Relaxed surfaces of Ta11O2 (P1)

Miller indices refer to the conventional cell with roughly a = 7.5 Å, b = 7.5 Å, c = 8.2 Å, alpha = 103.3°, beta = 96.4°, gamma = 104.4°. A slab's termination, or an adsorbate's site, needn't be the most stable one. Unless it was free, the lattice is the bulk crystal's, which may come from another functional.

A (22-1) slab (16 O and 88 Ta atoms), relaxed in r2SCAN with the first 52 atoms held:
104
Lattice="11.7829 0 0 4.664 15.5532 0 0 0 21.856" pbc="T T F"
Ta 11.753 0.005 9.742
O 9.314 3.588 9.735
Ta 7.424 4.416 9.742
Ta 13.837 14.161 9.734
Ta 2.564 1.478 9.75
Ta 8.448 1.47 9.809
Ta 5.318 2.718 9.755
Ta 11.196 2.717 9.819
O 3.431 3.561 9.82
Ta 1.55 4.38 9.838
Ta 4.325 5.683 9.808
Ta 10.245 5.651 9.764
Ta 6.823 7.131 9.774
Ta 13.073 7.066 9.792
O 11.152 7.759 9.776
Ta 3.662 8.533 9.789
Ta 9.254 8.521 9.764
Ta 6.218 9.927 9.782
Ta 12.085 9.9 9.789
Ta 9.031 11.205 9.781
Ta 14.564 11.347 9.778
O 7.12 12.057 9.803
Ta 5.129 12.835 9.784
Ta 11.305 12.769 9.792
Ta 7.923 14.154 9.823
Ta 10.554 15.541 9.808
Ta 3.975 0.738 12.048
Ta 8.559 6.378 12.018
Ta 11.139 7.775 12.026
Ta 13.732 9.248 12.035
Ta 4.704 10.488 12.039
O 8.7 11.358 12.02
Ta 6.809 12.186 12.026
Ta 9.631 13.421 12.048
Ta 10.167 0.75 12.073
Ta 0.94 2.144 12.066
Ta 6.807 2.117 12.073
Ta 3.753 3.422 12.066
Ta 9.285 3.564 12.062
O 1.842 4.274 12.087
Ta 6.027 4.985 12.076
Ta 11.634 5.052 12.068
Ta 2.645 6.371 12.107
Ta 5.276 7.757 12.092
Ta 7.834 9.24 12.093
Ta 10.581 10.487 12.104
O 14.6 11.331 12.104
Ta 12.719 12.15 12.122
Ta 15.493 13.453 12.092
Ta 12.459 14.836 12.076
Ta 6.209 14.901 12.058
O 10.538 15.53 12.06
O 7.688 4.32 7.234
O 8.735 11.343 7.338
O 14.624 11.391 7.298
O 16.372 15.481 7.26
Ta 11.954 5.011 7.547
Ta 5.73 5.064 7.527
Ta 10.611 10.475 7.541
Ta 12.051 14.94 7.542
Ta 4.332 0.743 7.611
Ta 9.854 0.756 7.592
Ta 6.83 2.12 7.588
Ta 0.874 2.232 7.59
Ta 9.588 3.515 7.619
Ta 3.349 3.599 7.641
Ta 2.749 6.398 7.555
Ta 8.506 6.428 7.631
Ta 5.278 7.778 7.567
Ta 11.166 7.761 7.611
Ta 7.787 9.218 7.564
Ta 13.671 9.218 7.637
Ta 4.674 10.495 7.605
Ta 12.748 12.195 7.577
Ta 15.53 13.433 7.584
Ta 6.53 14.879 7.629
Ta 6.857 12.152 7.678
Ta 9.672 13.489 7.663
Ta 8.433 1.425 14.236
Ta 11.195 2.759 14.243
Ta 1.577 4.423 14.198
Ta 4.472 5.608 14.243
Ta 10.176 5.741 14.238
Ta 7.188 7.087 14.244
Ta 3.364 8.463 14.215
Ta 14.902 11.237 14.231
Ta 8.583 11.398 14.206
Ta 7.926 14.16 14.2
Ta 10.582 15.498 14.216
Ta 2.445 1.402 14.252
Ta 5.298 2.659 14.306
Ta 7.45 4.337 14.288
Ta 12.654 7.12 14.294
Ta 9.584 8.558 14.253
Ta 12.132 9.851 14.261
Ta 6.15 9.98 14.263
Ta 5.441 12.764 14.334
Ta 11.053 12.778 14.297
Ta 13.859 14.18 14.277
Ta 16.412 15.545 14.266
O 9.32 3.541 14.537
O 3.469 3.632 14.518
O 5.23 7.671 14.56
O 12.999 12.03 14.617

A (22-1) slab (16 O and 88 Ta atoms), relaxed in r2SCAN with the first 52 atoms held:
104
Lattice="11.7829 0 0 4.664 15.5532 0 0 0 21.856" pbc="T T F"
O 7.688 4.32 5.984
O 14.624 11.391 6.048
O 16.372 15.481 6.01
O 8.735 11.343 6.088
Ta 9.854 0.756 6.342
Ta 6.83 2.12 6.338
Ta 0.874 2.232 6.34
Ta 11.954 5.011 6.297
Ta 5.73 5.064 6.277
Ta 2.749 6.398 6.305
Ta 5.278 7.778 6.317
Ta 7.787 9.218 6.314
Ta 10.611 10.475 6.291
Ta 12.748 12.195 6.327
Ta 15.53 13.433 6.334
Ta 12.051 14.94 6.292
Ta 4.332 0.743 6.361
Ta 9.588 3.515 6.369
Ta 3.349 3.599 6.391
Ta 8.506 6.428 6.381
Ta 11.166 7.761 6.361
Ta 13.671 9.218 6.387
Ta 4.674 10.495 6.355
Ta 6.857 12.152 6.428
Ta 9.672 13.489 6.413
Ta 6.53 14.879 6.379
Ta 11.753 0.005 8.492
Ta 2.564 1.478 8.5
Ta 5.318 2.718 8.505
O 9.314 3.588 8.485
Ta 7.424 4.416 8.492
Ta 10.245 5.651 8.514
Ta 6.823 7.131 8.524
Ta 13.073 7.066 8.542
O 11.152 7.759 8.526
Ta 3.662 8.533 8.539
Ta 9.254 8.521 8.514
Ta 6.218 9.927 8.532
Ta 12.085 9.9 8.539
Ta 9.031 11.205 8.531
Ta 14.564 11.347 8.528
Ta 5.129 12.835 8.534
Ta 11.305 12.769 8.542
Ta 13.837 14.161 8.484
Ta 8.448 1.47 8.559
Ta 11.196 2.717 8.569
O 3.431 3.561 8.57
Ta 1.55 4.38 8.588
Ta 4.325 5.683 8.558
O 7.12 12.057 8.553
Ta 7.923 14.154 8.573
Ta 10.554 15.541 8.558
O 8.681 11.39 10.703
Ta 3.973 0.739 10.835
Ta 0.972 2.142 10.829
Ta 6.83 2.081 10.846
Ta 9.283 3.558 10.818
O 1.856 4.278 10.792
Ta 6.018 4.981 10.833
Ta 11.638 5.061 10.839
Ta 8.577 6.386 10.768
Ta 11.141 7.781 10.791
Ta 13.699 9.237 10.801
Ta 4.716 10.457 10.798
O 14.594 11.287 10.754
Ta 6.761 12.195 10.827
Ta 9.608 13.42 10.808
Ta 12.468 14.8 10.849
Ta 6.166 14.911 10.82
O 10.542 15.519 10.818
Ta 10.169 0.733 10.86
Ta 3.755 3.414 10.896
Ta 2.7 6.359 10.902
Ta 5.281 7.757 10.871
Ta 7.819 9.235 10.862
Ta 10.578 10.489 10.876
Ta 12.723 12.127 10.911
Ta 15.467 13.444 10.888
Ta 1.608 4.415 12.934
Ta 14.862 11.232 12.944
Ta 8.563 11.397 12.941
Ta 2.44 1.397 13.03
Ta 8.442 1.418 13.008
Ta 11.206 2.769 12.989
Ta 7.462 4.336 13.038
Ta 4.493 5.602 13.023
Ta 10.175 5.745 13
Ta 7.195 7.089 12.999
Ta 3.362 8.459 12.974
Ta 9.578 8.564 13.011
Ta 12.132 9.836 13.035
Ta 6.146 9.977 13.032
Ta 7.901 14.16 12.954
Ta 10.585 15.481 12.98
Ta 16.397 15.548 13.043
Ta 5.326 2.641 13.084
Ta 12.661 7.11 13.056
Ta 5.402 12.765 13.112
Ta 11.028 12.761 13.057
Ta 13.843 14.163 13.06
O 9.331 3.543 13.296
O 3.496 3.618 13.292
O 5.236 7.673 13.333
O 12.97 12.013 13.395

A (22-1) slab (16 O and 88 Ta atoms), relaxed in r2SCAN with the first 52 atoms held:
104
Lattice="11.7829 0 0 4.664 15.5532 0 0 0 21.856" pbc="T T F"
O 5.23 7.671 6.046
O 12.999 12.03 5.989
O 9.32 3.541 6.069
O 3.469 3.632 6.088
Ta 5.298 2.659 6.3
Ta 7.45 4.337 6.318
Ta 12.654 7.12 6.312
Ta 12.132 9.851 6.345
Ta 6.15 9.98 6.343
Ta 5.441 12.764 6.272
Ta 11.053 12.778 6.309
Ta 13.859 14.18 6.329
Ta 16.412 15.545 6.34
Ta 2.445 1.402 6.354
Ta 8.433 1.425 6.37
Ta 11.195 2.759 6.363
Ta 1.577 4.423 6.408
Ta 4.472 5.608 6.363
Ta 10.176 5.741 6.368
Ta 7.188 7.087 6.362
Ta 3.364 8.463 6.391
Ta 9.584 8.558 6.353
Ta 14.902 11.237 6.375
Ta 8.583 11.398 6.4
Ta 7.926 14.16 6.406
Ta 10.582 15.498 6.39
Ta 10.167 0.75 8.533
Ta 0.94 2.144 8.54
Ta 6.807 2.117 8.533
Ta 3.753 3.422 8.54
Ta 9.285 3.564 8.544
O 1.842 4.274 8.519
Ta 6.027 4.985 8.53
Ta 11.634 5.052 8.538
Ta 2.645 6.371 8.499
Ta 5.276 7.757 8.514
Ta 7.834 9.24 8.513
Ta 10.581 10.487 8.502
O 14.6 11.331 8.502
Ta 12.719 12.15 8.484
Ta 15.493 13.453 8.514
Ta 12.459 14.836 8.53
Ta 6.209 14.901 8.548
O 10.538 15.53 8.546
Ta 3.975 0.738 8.558
Ta 8.559 6.378 8.588
Ta 11.139 7.775 8.579
Ta 13.732 9.248 8.571
Ta 4.704 10.488 8.567
O 8.7 11.358 8.586
Ta 6.809 12.186 8.58
Ta 9.631 13.421 8.558
O 3.406 3.588 10.707
Ta 5.9 0.004 10.821
Ta 8.426 1.494 10.813
Ta 11.202 2.707 10.812
O 9.307 3.569 10.763
Ta 1.497 4.394 10.792
Ta 4.313 5.671 10.798
Ta 13.062 7.065 10.841
Ta 3.678 8.525 10.841
Ta 6.254 9.922 10.831
Ta 12.106 9.884 10.843
Ta 14.559 11.358 10.823
O 7.124 12.075 10.77
Ta 11.318 12.778 10.803
Ta 7.982 14.13 10.791
Ta 11.747 0.027 10.889
Ta 2.54 1.46 10.877
Ta 5.321 2.734 10.866
Ta 7.435 4.426 10.932
Ta 10.194 5.69 10.871
Ta 6.809 7.137 10.855
O 11.129 7.747 10.852
Ta 9.241 8.544 10.883
Ta 9.038 11.213 10.895
Ta 5.119 12.858 10.865
Ta 13.835 14.188 10.933
Ta 9.537 3.544 12.947
Ta 3.341 3.592 12.932
Ta 6.874 12.156 12.919
Ta 4.33 0.753 13.005
Ta 9.853 0.78 13.024
Ta 6.822 2.133 13.037
Ta 0.877 2.239 13.039
Ta 8.49 6.436 13.01
Ta 11.173 7.763 13.026
Ta 13.687 9.221 12.988
Ta 4.675 10.516 12.99
Ta 12.757 12.202 13.033
Ta 9.692 13.492 12.955
Ta 6.529 14.887 12.964
Ta 11.912 5.026 13.074
Ta 5.688 5.075 13.101
Ta 2.734 6.397 13.067
Ta 5.259 7.792 13.054
Ta 7.771 9.228 13.07
Ta 10.628 10.469 13.095
Ta 15.525 13.45 13.06
Ta 12.056 14.954 13.092
O 8.755 11.349 13.287
O 14.627 11.399 13.335
O 7.648 4.342 13.4
O 16.376 15.499 13.376

A (22-1) slab with H added as an adsorbate (1 H, 16 O and 88 Ta atoms), relaxed in r2SCAN with the first 52 atoms held:
105
Lattice="11.7829 0 0 4.664 15.5532 0 0 0 21.856" pbc="T T F"
O 7.688 4.32 5.984
O 14.624 11.391 6.048
O 16.372 15.481 6.01
O 8.735 11.343 6.088
Ta 9.854 0.756 6.342
Ta 6.83 2.12 6.338
Ta 0.874 2.232 6.34
Ta 11.954 5.011 6.297
Ta 5.73 5.064 6.277
Ta 2.749 6.398 6.305
Ta 5.278 7.778 6.317
Ta 7.787 9.218 6.314
Ta 10.611 10.475 6.291
Ta 12.748 12.195 6.327
Ta 15.53 13.433 6.334
Ta 12.051 14.94 6.292
Ta 4.332 0.743 6.361
Ta 9.588 3.515 6.369
Ta 3.349 3.599 6.391
Ta 8.506 6.428 6.381
Ta 11.166 7.761 6.361
Ta 13.671 9.218 6.387
Ta 4.674 10.495 6.355
Ta 6.857 12.152 6.428
Ta 9.672 13.489 6.413
Ta 6.53 14.879 6.379
Ta 11.753 0.005 8.492
Ta 2.564 1.478 8.5
Ta 5.318 2.718 8.505
O 9.314 3.588 8.485
Ta 7.424 4.416 8.492
Ta 10.245 5.651 8.514
Ta 6.823 7.131 8.524
Ta 13.073 7.066 8.542
O 11.152 7.759 8.526
Ta 3.662 8.533 8.539
Ta 9.254 8.521 8.514
Ta 6.218 9.927 8.532
Ta 12.085 9.9 8.539
Ta 9.031 11.205 8.531
Ta 14.564 11.347 8.528
Ta 5.129 12.835 8.534
Ta 11.305 12.769 8.542
Ta 13.837 14.161 8.484
Ta 8.448 1.47 8.559
Ta 11.196 2.717 8.569
O 3.431 3.561 8.57
Ta 1.55 4.38 8.588
Ta 4.325 5.683 8.558
O 7.12 12.057 8.553
Ta 7.923 14.154 8.573
Ta 10.554 15.541 8.558
O 8.726 11.386 10.695
Ta 10.13 0.786 10.813
Ta 0.98 2.127 10.832
Ta 3.779 3.414 10.793
Ta 9.218 3.612 10.823
O 1.856 4.248 10.794
Ta 6.051 4.968 10.823
Ta 8.544 6.427 10.848
Ta 11.173 7.732 10.805
Ta 5.268 7.778 10.793
O 14.619 11.314 10.782
Ta 12.733 12.13 10.806
Ta 9.667 13.398 10.825
Ta 12.444 14.822 10.827
Ta 6.133 14.906 10.829
O 10.513 15.497 10.835
Ta 3.956 0.708 10.887
Ta 6.772 2.102 10.876
Ta 11.663 5.029 10.937
Ta 2.675 6.32 10.873
Ta 13.718 9.198 10.884
Ta 7.789 9.303 10.855
Ta 10.62 10.437 10.875
Ta 4.706 10.517 10.908
Ta 6.797 12.217 10.886
Ta 15.429 13.468 10.864
Ta 11.138 2.881 12.886
Ta 4.441 5.572 12.913
Ta 8.876 11.331 12.949
Ta 11.552 0.069 13.025
Ta 8.385 1.465 12.977
Ta 2.095 4.075 13.009
Ta 10.127 5.82 13.033
Ta 3.78 8.428 12.986
Ta 9.381 8.523 13.012
Ta 14.356 11.443 12.979
Ta 8.011 14.009 12.959
Ta 10.594 15.462 13.011
Ta 2.361 1.123 13.097
Ta 4.988 2.647 13.133
Ta 7.344 4.408 13.123
Ta 12.905 6.919 13.059
Ta 6.82 7.313 13.056
Ta 12.001 9.593 13.073
Ta 6.309 10.214 13.119
Ta 11.369 12.596 13.114
Ta 5.248 12.938 13.087
Ta 13.826 14.265 13.05
O 9.221 3.598 13.255
O 3.16 2.727 14.109
H 6.148 5.686 14.058
O 5.496 8.644 14.066
O 12.722 11.271 14.087

A (22-1) slab (16 O and 88 Ta atoms), relaxed in r2SCAN with the first 52 atoms held:
104
Lattice="11.7829 0 0 4.664 15.5532 0 0 0 21.856" pbc="T T F"
O 7.688 4.32 5.984
O 14.624 11.391 6.048
O 16.372 15.481 6.01
O 8.735 11.343 6.088
Ta 9.854 0.756 6.342
Ta 6.83 2.12 6.338
Ta 0.874 2.232 6.34
Ta 11.954 5.011 6.297
Ta 5.73 5.064 6.277
Ta 2.749 6.398 6.305
Ta 5.278 7.778 6.317
Ta 7.787 9.218 6.314
Ta 10.611 10.475 6.291
Ta 12.748 12.195 6.327
Ta 15.53 13.433 6.334
Ta 12.051 14.94 6.292
Ta 4.332 0.743 6.361
Ta 9.588 3.515 6.369
Ta 3.349 3.599 6.391
Ta 8.506 6.428 6.381
Ta 11.166 7.761 6.361
Ta 13.671 9.218 6.387
Ta 4.674 10.495 6.355
Ta 6.857 12.152 6.428
Ta 9.672 13.489 6.413
Ta 6.53 14.879 6.379
Ta 11.753 0.005 8.492
Ta 2.564 1.478 8.5
Ta 5.318 2.718 8.505
O 9.314 3.588 8.485
Ta 7.424 4.416 8.492
Ta 10.245 5.651 8.514
Ta 6.823 7.131 8.524
Ta 13.073 7.066 8.542
O 11.152 7.759 8.526
Ta 3.662 8.533 8.539
Ta 9.254 8.521 8.514
Ta 6.218 9.927 8.532
Ta 12.085 9.9 8.539
Ta 9.031 11.205 8.531
Ta 14.564 11.347 8.528
Ta 5.129 12.835 8.534
Ta 11.305 12.769 8.542
Ta 13.837 14.161 8.484
Ta 8.448 1.47 8.559
Ta 11.196 2.717 8.569
O 3.431 3.561 8.57
Ta 1.55 4.38 8.588
Ta 4.325 5.683 8.558
O 7.12 12.057 8.553
Ta 7.923 14.154 8.573
Ta 10.554 15.541 8.558
O 8.728 11.388 10.696
Ta 10.134 0.787 10.816
Ta 0.982 2.126 10.834
Ta 3.782 3.405 10.79
Ta 9.222 3.61 10.82
O 1.863 4.249 10.802
Ta 6.05 4.969 10.809
Ta 11.173 7.729 10.804
Ta 5.259 7.785 10.788
O 14.612 11.315 10.781
Ta 12.726 12.132 10.805
Ta 9.663 13.397 10.829
Ta 12.444 14.826 10.828
Ta 6.138 14.906 10.831
O 10.516 15.501 10.84
Ta 3.958 0.705 10.877
Ta 6.775 2.106 10.878
Ta 11.666 5.026 10.933
Ta 2.677 6.318 10.882
Ta 8.542 6.422 10.851
Ta 13.719 9.199 10.893
Ta 7.782 9.29 10.861
Ta 10.616 10.431 10.873
Ta 4.7 10.524 10.904
Ta 6.799 12.216 10.886
Ta 15.43 13.47 10.866
Ta 11.145 2.877 12.898
Ta 4.472 5.58 12.906
Ta 8.88 11.319 12.948
Ta 11.57 0.07 13.024
Ta 8.393 1.464 12.98
Ta 2.096 4.073 13.011
Ta 10.13 5.785 13.035
Ta 3.785 8.402 12.985
Ta 9.371 8.486 13.005
Ta 14.324 11.473 12.98
Ta 8.015 14.009 12.96
Ta 10.588 15.474 13.009
Ta 2.386 1.131 13.098
Ta 5 2.67 13.136
Ta 7.352 4.401 13.084
Ta 12.895 6.918 13.057
Ta 6.754 7.303 13.075
Ta 11.984 9.592 13.074
Ta 6.308 10.247 13.107
Ta 11.364 12.602 13.112
Ta 5.25 12.948 13.098
Ta 13.828 14.271 13.056
O 9.242 3.607 13.286
O 3.168 2.748 14.115
O 5.528 8.658 14.059
O 12.706 11.257 14.095

A (-113) slab (16 O and 88 Ta atoms), relaxed in r2SCAN with the first 52 atoms held:
104
Lattice="9.1368 0 0 2.3029 19.8729 0 0 0 21.9722" pbc="T T F"
Ta 9.131 0.294 9.833
Ta 2.318 2 9.786
Ta 6.822 2.013 9.792
Ta 9.142 3.616 9.828
Ta 4.552 6.971 9.755
Ta 2.313 9.029 9.808
O 4.565 9.016 9.798
Ta 6.816 8.996 9.813
Ta 9.133 10.7 9.831
Ta 2.243 12.59 9.823
Ta 6.9 12.572 9.808
Ta 4.603 14.389 9.826
Ta 9.127 14.428 9.808
Ta 2.296 15.938 9.807
Ta 9.204 17.767 9.847
Ta 6.861 19.782 9.823
O 9.188 19.819 9.829
Ta 4.566 3.627 9.862
Ta 2.252 5.385 9.878
Ta 6.879 5.381 9.868
Ta 9.145 7.243 9.884
Ta 4.583 11.056 9.911
Ta 6.872 16.227 9.857
Ta 4.54 17.737 9.873
O 2.316 18.075 9.87
O 4.535 19.801 9.85
Ta 4.56 1.487 12.112
Ta 9.126 5.33 12.129
O 2.315 5.367 12.135
Ta 4.561 5.716 12.139
Ta 2.252 7.434 12.098
Ta 6.885 7.421 12.091
Ta 4.572 9.037 12.133
Ta 9.119 12.393 12.061
Ta 2.246 14.418 12.118
O 9.132 14.438 12.103
Ta 6.881 14.451 12.114
Ta 4.564 16.122 12.136
Ta 2.33 17.994 12.114
Ta 6.81 18.011 12.129
Ta 4.557 19.85 12.113
Ta 9.17 19.811 12.132
Ta 9.136 1.775 12.162
Ta 2.331 3.316 12.153
Ta 6.804 3.286 12.178
O 4.58 3.624 12.175
O 6.799 5.35 12.156
Ta 9.133 9.049 12.167
Ta 2.31 10.803 12.173
Ta 6.819 10.806 12.183
Ta 4.575 12.664 12.19
Ta 9.15 16.477 12.217
O 6.898 12.55 7.24
O 9.138 3.647 7.26
O 4.554 14.398 7.271
O 9.176 14.406 7.29
Ta 9.138 1.589 7.519
Ta 4.531 16.45 7.548
Ta 9.207 16.464 7.524
Ta 4.568 1.83 7.635
Ta 2.287 3.653 7.635
Ta 6.851 3.653 7.637
Ta 4.571 5.262 7.564
Ta 9.143 5.681 7.643
Ta 4.528 9.094 7.644
Ta 6.902 10.461 7.561
Ta 2.297 10.791 7.577
Ta 4.658 12.346 7.622
Ta 2.291 14.286 7.626
Ta 6.857 14.682 7.634
Ta 2.364 7.166 7.672
Ta 6.79 7.208 7.667
Ta 9.216 8.91 7.679
Ta 9.113 12.355 7.665
Ta 6.867 18.014 7.675
Ta 2.304 18.155 7.686
Ta 4.617 19.821 7.683
Ta 9.122 19.791 7.677
Ta 4.598 3.549 14.294
Ta 9.057 3.6 14.288
Ta 2.309 5.354 14.305
Ta 6.816 5.457 14.303
Ta 4.561 10.724 14.328
Ta 2.308 12.82 14.288
Ta 6.822 12.826 14.29
Ta 9.131 14.406 14.301
Ta 2.191 16.186 14.328
Ta 6.92 16.192 14.292
Ta 4.536 17.763 14.339
Ta 2.317 19.825 14.271
Ta 6.808 19.78 14.303
Ta 6.81 1.576 14.417
Ta 9.138 7.002 14.363
Ta 4.553 7.218 14.403
Ta 2.203 8.731 14.425
Ta 6.93 8.712 14.429
Ta 9.13 10.753 14.363
Ta 4.561 14.558 14.352
Ta 9.147 18.211 14.41
Ta 2.286 2.013 14.472
O 2.308 10.8 14.669
O 6.813 10.794 14.661
O 4.55 19.809 14.713
O 9.14 8.905 15.346

A (-113) slab (16 O and 88 Ta atoms), relaxed in r2SCAN with the first 52 atoms held:
104
Lattice="9.1368 0 0 2.3029 19.8729 0 0 0 21.9722" pbc="T T F"
O 9.14 8.905 5.376
O 4.55 19.809 6.009
O 2.308 10.8 6.053
O 6.813 10.794 6.061
Ta 6.81 1.576 6.305
Ta 2.286 2.013 6.25
Ta 4.553 7.218 6.32
Ta 2.203 8.731 6.297
Ta 6.93 8.712 6.293
Ta 9.147 18.211 6.312
Ta 4.598 3.549 6.429
Ta 9.057 3.6 6.434
Ta 2.309 5.354 6.417
Ta 6.816 5.457 6.419
Ta 9.138 7.002 6.359
Ta 4.561 10.724 6.394
Ta 9.13 10.753 6.359
Ta 2.308 12.82 6.434
Ta 6.822 12.826 6.433
Ta 9.131 14.406 6.421
Ta 4.561 14.558 6.37
Ta 2.191 16.186 6.394
Ta 6.92 16.192 6.43
Ta 4.536 17.763 6.384
Ta 6.808 19.78 6.419
Ta 2.317 19.825 6.452
Ta 6.804 3.286 8.544
O 4.58 3.624 8.547
Ta 2.31 10.803 8.549
Ta 6.819 10.806 8.539
Ta 4.575 12.664 8.533
Ta 9.15 16.477 8.505
Ta 4.56 1.487 8.61
Ta 9.136 1.775 8.56
Ta 2.331 3.316 8.57
O 6.799 5.35 8.566
Ta 9.126 5.33 8.594
O 2.315 5.367 8.587
Ta 4.561 5.716 8.584
Ta 2.252 7.434 8.625
Ta 6.885 7.421 8.631
Ta 4.572 9.037 8.589
Ta 9.133 9.049 8.555
Ta 2.246 14.418 8.604
O 9.132 14.438 8.619
Ta 6.881 14.451 8.608
Ta 4.564 16.122 8.586
Ta 2.33 17.994 8.608
Ta 6.81 18.011 8.594
Ta 4.557 19.85 8.609
Ta 9.17 19.811 8.591
Ta 9.119 12.393 8.661
Ta 9.151 7.251 10.831
Ta 4.608 11.075 10.83
O 4.443 19.804 10.822
Ta 9.122 0.326 10.903
Ta 6.843 2.05 10.948
Ta 4.576 3.627 10.904
Ta 9.142 3.664 10.898
Ta 2.257 5.364 10.891
Ta 6.885 5.374 10.894
O 4.57 9.013 10.883
Ta 6.809 9.003 10.88
Ta 2.331 9.074 10.905
Ta 9.134 10.737 10.903
Ta 4.603 14.351 10.95
Ta 9.134 14.364 10.946
Ta 6.876 16.145 10.927
Ta 4.535 17.71 10.858
Ta 9.218 17.735 10.888
O 2.318 18.078 10.875
Ta 6.923 19.808 10.903
O 9.195 19.817 10.925
Ta 2.313 2.026 10.957
Ta 4.565 6.943 10.993
Ta 2.26 12.59 10.972
Ta 6.913 12.611 10.958
Ta 2.293 15.912 10.982
Ta 2.367 7.194 13.048
Ta 9.223 8.932 13.034
Ta 6.873 18.008 13.043
Ta 2.305 18.166 13.05
Ta 4.627 19.811 13
Ta 4.57 1.818 13.099
Ta 2.288 3.657 13.115
Ta 6.862 3.655 13.118
Ta 9.149 5.688 13.085
Ta 6.798 7.226 13.06
Ta 4.541 9.072 13.062
Ta 6.903 10.455 13.149
Ta 4.665 12.341 13.141
Ta 9.12 12.345 13.107
Ta 9.139 19.788 13.064
Ta 9.143 1.602 13.22
Ta 4.579 5.267 13.189
Ta 2.311 10.773 13.171
Ta 2.297 14.279 13.164
Ta 6.865 14.67 13.165
Ta 4.533 16.446 13.195
Ta 9.217 16.45 13.221
O 9.145 3.66 13.504
O 6.902 12.527 13.52
O 4.569 14.397 13.508
O 9.176 14.397 13.502

A (-113) slab with H added as an adsorbate (1 H, 16 O and 88 Ta atoms), relaxed in r2SCAN with the first 52 atoms held:
105
Lattice="9.1368 0 0 2.3029 19.8729 0 0 0 21.9722" pbc="T T F"
O 9.138 3.647 6.01
O 6.898 12.55 5.99
O 4.554 14.398 6.021
O 9.176 14.406 6.04
Ta 9.138 1.589 6.269
Ta 4.571 5.262 6.314
Ta 6.902 10.461 6.311
Ta 2.297 10.791 6.327
Ta 4.531 16.45 6.298
Ta 9.207 16.464 6.274
Ta 4.568 1.83 6.385
Ta 2.287 3.653 6.385
Ta 6.851 3.653 6.387
Ta 9.143 5.681 6.393
Ta 2.364 7.166 6.422
Ta 6.79 7.208 6.417
Ta 9.216 8.91 6.429
Ta 4.528 9.094 6.394
Ta 4.658 12.346 6.372
Ta 9.113 12.355 6.415
Ta 2.291 14.286 6.376
Ta 6.857 14.682 6.384
Ta 6.867 18.014 6.425
Ta 2.304 18.155 6.436
Ta 4.617 19.821 6.433
Ta 9.122 19.791 6.427
Ta 2.318 2 8.536
Ta 6.822 2.013 8.542
Ta 4.552 6.971 8.505
O 4.565 9.016 8.548
Ta 9.131 0.294 8.583
Ta 4.566 3.627 8.612
Ta 9.142 3.616 8.578
Ta 2.252 5.385 8.628
Ta 6.879 5.381 8.618
Ta 9.145 7.243 8.634
Ta 2.313 9.029 8.558
Ta 6.816 8.996 8.563
Ta 9.133 10.7 8.581
Ta 2.243 12.59 8.573
Ta 6.9 12.572 8.558
Ta 4.603 14.389 8.576
Ta 9.127 14.428 8.558
Ta 2.296 15.938 8.557
Ta 6.872 16.227 8.607
Ta 4.54 17.737 8.623
Ta 9.204 17.767 8.597
O 2.316 18.075 8.62
O 4.535 19.801 8.6
Ta 6.861 19.782 8.573
O 9.188 19.819 8.579
Ta 4.583 11.056 8.661
Ta 6.89 14.412 10.842
O 9.125 14.427 10.786
Ta 4.559 19.806 10.847
Ta 4.545 1.472 10.899
Ta 9.134 1.747 10.922
Ta 2.326 3.295 10.93
O 4.582 3.642 10.934
Ta 9.119 5.322 10.862
O 2.357 5.371 10.924
O 6.765 5.35 10.891
Ta 4.559 5.761 10.909
Ta 2.242 7.468 10.896
Ta 6.876 7.464 10.887
Ta 9.129 9.08 10.879
Ta 9.12 12.354 10.908
Ta 2.231 14.391 10.856
Ta 4.554 16.107 10.868
Ta 2.33 18.038 10.904
Ta 6.806 18.023 10.915
Ta 9.16 19.814 10.921
Ta 6.811 3.257 10.952
Ta 4.561 9.085 10.977
Ta 2.29 10.784 10.97
Ta 6.83 10.789 10.973
Ta 4.567 12.644 11.009
Ta 9.153 16.492 10.991
Ta 9.014 3.589 13.034
Ta 6.814 5.451 13.046
Ta 9.131 14.409 13.041
Ta 6.915 16.168 13.027
Ta 4.599 3.554 13.05
Ta 2.312 5.343 13.073
Ta 9.13 6.963 13.104
Ta 4.557 10.732 13.144
Ta 2.295 12.819 13.059
Ta 6.826 12.828 13.055
Ta 4.552 14.561 13.108
Ta 2.187 16.181 13.064
Ta 4.53 17.75 13.082
Ta 2.316 19.839 13.052
Ta 6.801 19.779 13.085
Ta 6.799 1.579 13.198
Ta 4.552 7.23 13.193
Ta 2.179 8.729 13.225
Ta 6.944 8.718 13.226
Ta 9.128 10.75 13.159
Ta 9.14 18.202 13.187
Ta 2.286 2.004 13.267
O 2.294 10.801 13.468
O 6.823 10.802 13.459
O 4.53 19.806 13.479
O 9.133 8.854 14.09
H 2.965 3.69 14.175
